Relaxed structures: Fm-3m Al(100) on P6/mmm TaB2(10-12)

5 cells of Al(100) on 2 of TaB2(10-12), with [031] along [1-210]; the film is strained by −0.1% and −2.0% in the plane and +1.4% along its normal. The learned potential PET-MAD placed the film on the substrate, for up to three pairs of terminations. DFT then relaxed up to 6 Å on each side of the interface, with the rest of the substrate held and the rest of the film rigid, and the same atoms of each slab alone.

The interface (Al30B32Ta16), relaxed in r2SCAN+rVV10:
78
Lattice="6.1639 0 0 0 6.2812 0 0 0 35.84" pbc="T T F"
B 0.003 4.449 6.655
B 3.084 4.449 6.655
B 1.543 5.237 6.908
B 4.625 5.237 6.908
Ta 1.542 2.974 7.484
Ta 4.624 2.974 7.484
B 1.542 0.523 7.708
B 4.624 0.523 7.708
B 0.001 1.267 8.161
B 3.083 1.267 8.161
Ta 0.001 5.211 8.84
Ta 3.083 5.211 8.84
B 0 2.789 9.27
B 3.082 2.789 9.27
B 1.541 3.577 9.732
B 4.623 3.577 9.732
Ta 1.542 1.198 10.166
Ta 4.624 1.198 10.166
B 1.541 5.116 10.667
B 4.623 5.116 10.667
B 0 5.878 11.125
B 3.082 5.878 11.125
Ta 0 3.489 11.579
Ta 3.082 3.489 11.579
B 0 1.116 12.042
B 3.083 1.115 12.042
B 1.541 1.869 12.504
B 4.623 1.867 12.513
Ta 1.541 5.768 12.983
Ta 4.623 5.762 12.986
B 1.542 3.396 13.459
B 4.623 3.398 13.463
B 0.002 4.145 13.942
B 3.082 4.145 13.944
Ta 0.005 1.768 14.353
Ta 3.077 1.767 14.354
B 0.005 5.677 14.854
B 3.079 5.678 14.866
B 1.545 0.17 15.317
B 4.619 0.158 15.302
Ta 1.543 4.048 15.784
Ta 4.622 4.057 15.761
B 4.623 1.717 16.216
B 1.545 1.728 16.328
B 3.098 2.444 16.747
B 6.15 2.439 16.736
Ta 6.159 0.156 17.046
Ta 3.089 0.16 17.084
Al 0.271 3.97 18.382
Al 2.874 3.992 18.416
Al 4.644 1.998 18.586
Al 1.444 0.436 19.321
Al 4.721 5.733 19.255
Al 1.904 2.556 20.893
Al 4.403 3.635 20.897
Al 5.613 1.21 21.159
Al 0.673 4.952 21.16
Al 3.136 6.247 21.303
Al 3.753 1.853 23.124
Al 0.069 3.08 23.09
Al 2.545 4.312 23.104
Al 1.289 0.588 23.187
Al 5.005 5.569 23.167
Al 5.615 1.193 25.168
Al 1.917 2.449 25.168
Al 4.383 3.706 25.168
Al 0.684 4.962 25.168
Al 3.15 6.218 25.168
Al 1.298 0.564 27.2
Al 3.763 1.82 27.2
Al 0.065 3.076 27.2
Al 2.531 4.332 27.2
Al 4.996 5.589 27.2
Al 5.613 1.191 29.245
Al 1.915 2.447 29.245
Al 4.38 3.704 29.245
Al 0.682 4.96 29.245
Al 3.148 6.216 29.245

The strained slab of Fm-3m Al(100) alone (Al30), relaxed in r2SCAN+rVV10:
30
Lattice="6.1639 0 0 0 6.2812 0 0 0 24" pbc="T T F"
Al 1.319 0.533 7.051
Al 3.785 1.789 7.051
Al 0.086 3.045 7.051
Al 2.552 4.301 7.051
Al 5.018 5.558 7.051
Al 5.634 1.161 9.06
Al 1.936 2.417 9.06
Al 4.401 3.673 9.06
Al 0.703 4.929 9.06
Al 3.169 6.186 9.06
Al 1.32 0.533 11.04
Al 3.785 1.789 11.04
Al 0.087 3.045 11.04
Al 2.552 4.301 11.04
Al 5.018 5.558 11.04
Al 5.635 1.161 13.016
Al 1.936 2.417 13.016
Al 4.402 3.673 13.016
Al 0.703 4.93 13.016
Al 3.169 6.186 13.016
Al 1.317 0.531 15.048
Al 3.783 1.788 15.048
Al 0.084 3.044 15.048
Al 2.55 4.3 15.048
Al 5.015 5.556 15.048
Al 5.632 1.159 17.093
Al 1.934 2.415 17.093
Al 4.4 3.671 17.093
Al 0.701 4.928 17.093
Al 3.167 6.184 17.093

The interface (Al30B32Ta16), relaxed in r2SCAN+rVV10:
78
Lattice="6.1639 0 0 0 6.2812 0 0 0 35.84" pbc="T T F"
Ta 3.08 0.583 6.862
Ta 6.162 0.583 6.862
B 0.001 4.513 7.208
B 3.083 4.513 7.208
B 1.541 5.202 7.372
B 4.623 5.202 7.372
Ta 1.542 2.939 8.136
Ta 4.624 2.939 8.136
B 1.541 0.521 8.575
B 4.623 0.521 8.575
B 0 1.305 9.024
B 3.082 1.305 9.024
Ta 0.001 5.213 9.507
Ta 3.083 5.213 9.507
B 0 2.84 9.967
B 3.082 2.84 9.967
B 1.541 3.607 10.423
B 4.623 3.607 10.423
Ta 1.542 1.223 10.876
Ta 4.624 1.223 10.876
B 1.541 5.125 11.357
B 4.623 5.125 11.357
B 0 5.874 11.824
B 3.082 5.874 11.824
Ta 0 3.492 12.312
Ta 3.085 3.493 12.314
B 0.003 1.119 12.759
B 3.086 1.119 12.759
B 1.544 1.883 13.232
B 4.627 1.882 13.233
Ta 1.546 5.785 13.669
Ta 4.629 5.788 13.669
B 1.548 3.414 14.162
B 4.628 3.419 14.182
B 0 4.193 14.647
B 3.095 4.19 14.649
Ta 0.003 1.805 15.09
Ta 3.091 1.795 15.088
B 0.016 5.716 15.634
B 3.085 5.712 15.643
B 1.549 0.164 16.073
B 4.629 0.153 16.102
Ta 1.548 4.071 16.397
Ta 4.632 4.086 16.481
B 1.537 1.692 16.945
B 4.62 1.646 17.011
B 0.002 2.406 17.386
B 3.054 2.438 17.359
Al 5.144 6.182 18.504
Al 2.908 4.704 18.788
Al 0.382 3.913 18.931
Al 1.702 1.153 18.988
Al 4.335 2.389 19.07
Al 3.6 0.449 20.841
Al 2.321 3.044 20.925
Al 4.79 4.301 20.943
Al 1.075 5.588 20.913
Al 6.067 1.769 20.971
Al 1.741 1.135 22.927
Al 4.185 2.404 22.896
Al 0.492 3.672 22.918
Al 2.943 4.922 22.921
Al 5.417 6.177 22.922
Al 3.571 0.523 24.93
Al 6.037 1.779 24.93
Al 2.339 3.035 24.93
Al 4.804 4.292 24.93
Al 1.106 5.548 24.93
Al 1.72 1.149 26.962
Al 4.185 2.406 26.962
Al 0.487 3.662 26.962
Al 2.952 4.918 26.962
Al 5.418 6.175 26.962
Al 3.569 0.521 29.007
Al 6.035 1.777 29.007
Al 2.337 3.033 29.007
Al 4.802 4.289 29.007
Al 1.104 5.546 29.007
